Relaxed structures: amorphous Fe48Co30P16B6

A learned potential made each cell by melting and quenching, and DFT then relaxed it at 0 K.

A cell of the glass, with its volume free (6 B, 30 Co, 48 Fe and 16 P atoms), relaxed in r2SCAN:
100
Lattice="10.3613 0 0 0 10.3613 0 0 0 10.3613" pbc="T T T"
Fe 9.835 1.624 0.13
Fe 8.351 7.911 0.121
Fe 5.723 8.933 0.107
Co 4.19 2.835 0.211
Fe 1.532 0.097 0.291
P 6.147 4.021 0.349
B 3.568 0.833 0.675
P 2.019 4.587 0.783
Co 2.024 2.304 1.04
P 8.107 5.933 1.072
Co 3.527 9.063 1.096
Fe 0.082 6.629 1.17
P 4.883 7.048 1.241
Co 2.646 6.662 1.321
Fe 9.721 9.483 1.332
Co 8.124 3.723 1.515
P 7.301 9.267 1.695
Co 0.288 3.728 1.807
Fe 5.322 0.347 1.981
Fe 8.004 1.17 2.034
Co 5.938 2.619 1.976
B 3.887 2.119 2.109
Co 6.168 5.432 2.103
Fe 3.755 4.267 2.296
Fe 1.388 8.694 2.305
Co 0.307 1.047 2.469
Co 2.788 0.532 2.613
Fe 8.092 7.46 2.865
Co 5.506 8.32 2.905
Fe 1.436 5.495 3.017
P 9.298 2.798 3.156
Fe 9.083 5.274 3.3
Fe 2.125 2.728 3.43
P 3.386 8.978 3.384
Fe 3.933 6.557 3.493
P 10.337 7.324 3.501
B 6.501 1.409 3.648
Fe 7.231 3.438 3.903
Fe 9.735 9.591 3.906
Fe 7.259 9.859 3.854
Fe 4.736 2.494 4.088
P 5.218 4.67 4.111
Fe 4.815 0.08 4.5
Co 6.911 6.068 4.503
Fe 8.769 1.362 4.749
Fe 0.34 3.762 4.72
Co 2.781 4.644 4.714
Fe 0.903 1.106 4.947
Fe 1.444 8.498 5.038
P 3.083 1.747 5.32
Co 0.589 6.085 5.318
Fe 8.846 7.59 5.295
Co 3.886 8.229 5.312
Fe 6.348 8.166 5.428
B 2.616 6.651 5.494
Fe 6.59 1.33 5.732
Co 8.727 4.898 5.664
Co 4.717 6.012 5.84
P 8.018 9.862 5.999
Fe 6.562 3.808 6.142
Fe 4.202 3.77 6.389
Co 9.607 2.656 6.514
Fe 10.263 9.89 6.467
Co 2.587 10.333 6.541
Fe 1.808 2.966 6.713
P 4.65 9.631 6.751
Co 2.332 5.406 6.996
Fe 7.066 6.244 7.017
B 9.241 6.271 7.042
Fe 4.509 1.561 7.24
Fe 0.615 7.432 7.299
Co 2.796 7.935 7.5
Co 0.122 4.694 7.58
Co 5.224 7.708 7.644
Fe 8.617 8.367 7.576
Co 6.464 10.011 7.83
P 6.64 1.984 7.89
Fe 8.622 0.956 7.956
Co 8.165 4.353 8.026
P 4.287 5.768 8.04
Fe 0.618 1.322 8.086
P 1.569 9.603 8.314
Fe 5.787 3.965 8.52
B 9.571 2.85 8.636
Co 3.32 3.765 8.554
P 6.938 8.114 8.836
Co 2.823 1.51 9.042
Fe 3.849 9.807 9.03
Co 9.657 6.61 9.077
Fe 1.68 5.865 9.25
Co 9.923 9.565 9.201
Fe 1.142 3.277 9.424
Fe 3.75 7.442 9.618
Fe 7.709 2.557 9.801
Fe 6.258 6.231 9.823
Fe 5.512 1.125 9.868
Co 1.394 8.127 10.05
Fe 7.821 -0.001 10.065
Fe 9.555 4.479 10.078
Fe 4.14 5.189 10.321

A cell of the glass, with its volume free (6 B, 30 Co, 48 Fe and 16 P atoms), relaxed in r2SCAN:
100
Lattice="10.3776 0 0 0 10.3776 0 0 0 10.3776" pbc="T T T"
B 10.152 2.398 0.175
P 3.438 7.498 0.293
Co 4.706 9.536 0.316
Co 9.078 0.741 0.384
Fe 3.577 1.277 0.498
Fe 1.456 5.866 0.601
Co 5.7 7.413 0.59
Co 1.109 0.926 0.667
Fe 8.185 8.721 0.677
Fe 6.41 5.149 0.928
Co 8.466 3.15 1.022
Co 3.883 5.468 0.996
Co 2.096 9.05 1.033
Fe 9.157 5.51 1.291
P 10.226 9.539 1.391
P 3.001 3.362 1.72
Fe 0.502 3.531 1.812
P 5.391 0.56 1.947
Co 0.18 7.442 1.947
Fe 6.239 2.701 2.02
Fe 7.754 0.719 2.335
P 7.589 7.138 2.292
P 2.134 0.572 2.583
B 0.429 5.534 2.579
Fe 2.937 7.221 2.629
Fe 6.302 9.061 2.766
Fe 10.212 0.905 2.878
Fe 4.727 4.332 2.902
Co 5.433 6.599 2.868
Co 3.86 1.785 2.994
Fe 7.371 4.786 3.019
P 8.993 2.839 3.127
Co 2.221 4.76 3.157
Co 8.92 8.886 3.189
Fe 3.837 9.466 3.173
Fe 1.131 9.108 3.573
Co 9.116 6.358 3.753
Co 5.897 1.217 4.127
Fe 1.755 2.451 4.089
B 6.149 3.353 4.06
Fe 1.119 6.742 4.18
Fe 0.083 4.288 4.27
P 3.57 5.68 4.554
Fe 7.13 7.822 4.56
B 2.661 8.421 4.704
Fe 8.019 0.018 4.79
Fe 4.546 7.656 4.787
Co 2.715 0.188 5.033
Co 3.89 3.41 5.013
P 0.197 0.134 5.074
Co 9.705 2.059 5.091
Fe 8.162 3.992 5.053
Fe 5.788 5.191 5.086
Fe 5.642 9.65 5.423
Fe 9.728 8.327 5.477
P 7.849 6.106 5.709
Co 6.157 2.756 5.909
Fe 1.95 4.623 5.948
Co 10.05 5.86 5.971
Co 4.366 1.393 6.277
Fe 1.682 7.395 6.347
Fe 1.439 1.888 6.401
P 8.131 2.244 6.571
Fe 3.593 8.914 6.72
Fe 7.765 8.792 6.796
Fe 5.982 7.082 6.866
Fe 3.678 6.26 7.005
Co 9.38 0.393 7.055
Fe 9.737 3.779 7.141
Fe 1.167 9.706 7.051
B 2.871 0.454 7.228
Fe 6.813 0.539 7.348
Co 4.565 4.066 7.251
Fe 7.047 4.513 7.341
B 5.666 9.035 7.397
Fe 8.428 6.566 7.781
P 10.209 7.941 7.806
P 1.441 3.577 7.985
Fe 0.768 5.797 8.07
Fe 3.236 2.234 8.301
Co 5.73 2.37 8.356
Fe 4.686 0.156 8.461
Fe 0.455 1.538 8.717
Co 4.432 7.902 8.721
Fe 8.5 2.347 8.878
Co 2.911 4.988 8.926
Fe 1.991 7.738 8.866
Fe 5.466 5.614 9.022
P 8.341 10.186 8.965
Co 6.635 8.859 9.112
Fe 2.447 10.128 9.179
Co 8.162 4.86 9.432
Co 0.091 9.494 9.425
Co 10.354 4.231 9.709
P 7.522 6.912 9.812
Co 9.89 6.921 9.873
P 6.742 3.303 10.047
Fe 4.509 3.537 10.104
Fe 6.544 0.891 10.239
Fe 1.934 3.005 10.207

A cell of the glass, with its volume free (6 B, 30 Co, 48 Fe and 16 P atoms), relaxed in r2SCAN:
100
Lattice="10.362 0 0 0 10.362 0 0 0 10.362" pbc="T T T"
Co 8.541 6.827 0.208
Co 3.314 1.756 0.262
Fe 0.922 2.467 0.316
Co 6.843 8.702 0.278
P 2.258 10.184 0.337
Co 5.666 1.395 0.447
Co 4.325 9.551 0.424
Fe 9.054 3.502 0.468
Fe 6.851 4.641 0.639
Co 2.487 4.255 0.745
Co 0.203 5.263 0.874
Co 2.498 6.78 1.034
Fe 4.896 7.114 0.975
B 7.345 2.396 1.051
B 6.887 6.833 1.289
P 4.392 5.084 1.408
Fe 8.83 9.104 1.531
Co 9.343 1.45 1.676
B 8.532 5.37 1.731
Co 1.217 8.831 1.836
P 10.149 7.098 1.88
Co 7.01 0.388 2.052
Fe 1.48 0.979 2.067
Fe 5.549 3.088 2.059
P 2.909 2.61 2.26
P 3.39 8.519 2.304
Fe 4.184 0.537 2.536
Fe 6.098 8.577 2.531
Fe 0.652 3.528 2.58
Fe 8.193 3.541 2.693
Co 8.083 7.079 2.903
Fe 6.283 5.418 2.993
P 10.214 10.207 3.134
Fe 1.64 6.156 3.181
Fe 3.362 4.468 3.43
Co 4.239 6.736 3.498
Fe 9.691 5.309 3.659
Fe 8.394 1.366 3.846
Co 10.274 8.022 3.838
Co 2.045 9.983 3.967
Fe 4.415 2.431 4.113
P 6.542 2.988 4.08
Co 6.028 0.583 4.18
Fe 8.016 9.186 4.15
Fe 4.503 8.984 4.302
Fe 2 1.949 4.437
P 9.829 3.111 4.63
Fe 6.398 7.263 4.888
Fe 2.413 7.922 4.895
Fe 1.407 4.278 4.984
Co 7.735 4.542 5.078
Co 0.005 0.725 5.191
P 8.723 6.867 5.211
Fe 5.33 4.981 5.387
Co 3.108 5.836 5.479
Co 3.938 0.67 5.577
Fe 0.673 6.47 5.62
P 7.722 0.31 5.796
Fe 0.002 8.753 6.041
Fe 6.095 2.265 6.234
Fe 3.568 3.376 6.183
B 3.669 9.025 6.167
Co 5.757 9.452 6.201
Co 8.678 2.241 6.271
Fe 9.708 4.625 6.602
Co 8.078 8.525 6.634
Fe 1.844 10.181 6.56
Fe 0.917 2.567 6.793
Fe 4.752 7.181 6.853
Co 7.269 6.142 7.008
B 3.862 5.182 7.22
P 7.585 3.83 7.253
Fe 1.771 5.157 7.339
P 3.037 1.531 7.377
Co 2.335 7.747 7.359
Fe 9.706 0.3 7.499
Co 7.339 0.528 7.872
Fe 5.533 4.366 7.988
Fe 10.007 6.777 8.042
Fe 3.939 9.757 8.086
Co 6.354 8.432 8.221
P 0.705 9.07 8.32
Fe 4.999 1.858 8.383
Fe 9.296 2.329 8.599
B 7.972 7.206 8.556
Fe 2.854 3.414 8.726
Fe 1.387 1.086 8.786
Fe 0.403 4.082 8.965
Fe 8.407 5.042 8.972
Co 8.753 8.946 9.059
Fe 3.725 5.759 9.172
P 4.345 7.861 9.245
Co 7.068 2.804 9.317
P 5.829 10.262 9.278
P 1.56 5.902 9.537
Fe 6.223 6.389 9.459
Co 4.827 3.647 10.104
Fe 0.436 7.798 10.148
Fe 8.054 0.694 10.199
Fe 0.038 10.33 10.328

A cell of the glass, with its volume free (6 B, 30 Co, 48 Fe and 16 P atoms), relaxed in r2SCAN:
100
Lattice="10.3982 0 0 0 10.3982 0 0 0 10.3982" pbc="T T T"
P 8.276 7.439 0.105
P 7.742 3.72 0.223
Co 0.257 1.172 0.257
Fe 6.114 8.062 0.444
Co 4.363 5.21 0.567
Fe 2.057 9.412 0.618
P 0.703 5.304 0.696
B 4.421 9.285 0.721
Co 8.113 1.647 0.829
Fe 6.758 5.601 0.902
Fe 5.552 2.75 0.969
Fe 8.036 9.671 1.148
Fe 3.988 0.807 1.391
Fe 9.959 3.225 1.41
Fe 2.162 2.482 1.532
Fe 9.948 7.612 1.543
Co 2.277 6.576 1.658
P 10.318 9.902 1.817
Co 9.269 5.42 2.114
P 3.342 4.547 2.246
Co 7.443 7.354 2.415
Co 5.725 9.28 2.442
Co 6.646 0.917 2.532
Fe 4.745 6.819 2.511
Co 3.393 8.843 2.527
Fe 7.479 3.252 2.578
Fe 1.182 4.441 2.813
Co 1.766 0.535 2.898
Fe 9.21 1.21 3.006
Co 1.176 8.578 2.998
Fe 5.498 4.659 3.195
P 0.826 6.549 3.44
Co 8.186 9.387 3.516
P 0.877 2.385 3.583
P 5.55 2.332 3.748
Fe 3.318 2.814 3.724
P 7.844 5.206 3.654
Fe 4.168 0.39 3.879
Co 9.449 3.687 4.034
Co 9.254 7.201 4.063
B 6.555 8.398 4.127
Fe 2.86 5.58 4.151
B 2.402 9.641 4.431
Fe 4.489 8.288 4.549
Fe 6.669 6.551 4.724
Fe 10.337 9.487 4.732
Fe 7.491 2.33 5.016
Co 6.21 10.226 4.96
Fe 2.252 7.733 5.219
Co 0.456 5.527 5.305
P 8.351 0.257 5.423
Co 2.302 1.196 5.35
Fe 10.222 1.487 5.393
Fe 1.441 3.505 5.561
Co 4.598 6.009 5.565
P 3.713 4.025 5.737
Fe 8.187 8.394 5.935
Fe 4.672 1.9 6.028
Fe 8.645 5.805 6.067
Co 9.569 3.542 6.401
Co 0.159 7.577 6.397
Fe 3.967 9.742 6.397
Fe 5.963 8.011 6.535
Co 1.448 9.726 6.519
B 3.884 7.578 6.598
P 6.37 5.632 6.824
Fe 2.37 5.796 6.776
P 6.45 2.719 7.131
Co 8.451 1.659 7.291
Fe 6.373 0.178 7.403
Fe 9.523 9.909 7.36
P 2.834 0.953 7.595
Fe 0.652 1.889 7.705
Fe 2.701 3.359 7.674
Co 7.877 4.313 7.854
Fe 0.306 4.96 7.862
Fe 4.422 6.088 8.1
Fe 2.547 8.027 8.111
B 0.482 8.557 8.139
Fe 9.262 7.166 8.224
Fe 4.704 1.946 8.619
Co 5.137 8.414 8.589
Fe 7.003 6.555 8.767
Fe 7.505 8.916 8.79
Co 1.332 10.172 8.897
Co 6.951 2.204 9.182
Fe 9.366 2.894 9.188
Fe 5.761 4.354 9.174
P 8.482 0.561 9.305
Co 3.801 10.087 9.287
Fe 2.412 5.579 9.382
Fe 1.118 3.534 9.735
Co 2.506 1.603 9.83
P 3.536 3.563 9.847
Fe 0.924 7.348 9.816
B 5.296 6.531 9.855
Co 9.81 9.213 9.893
Fe 9.16 5.385 9.973
Fe 6.039 0.148 10.274
Co 3.61 7.617 10.366
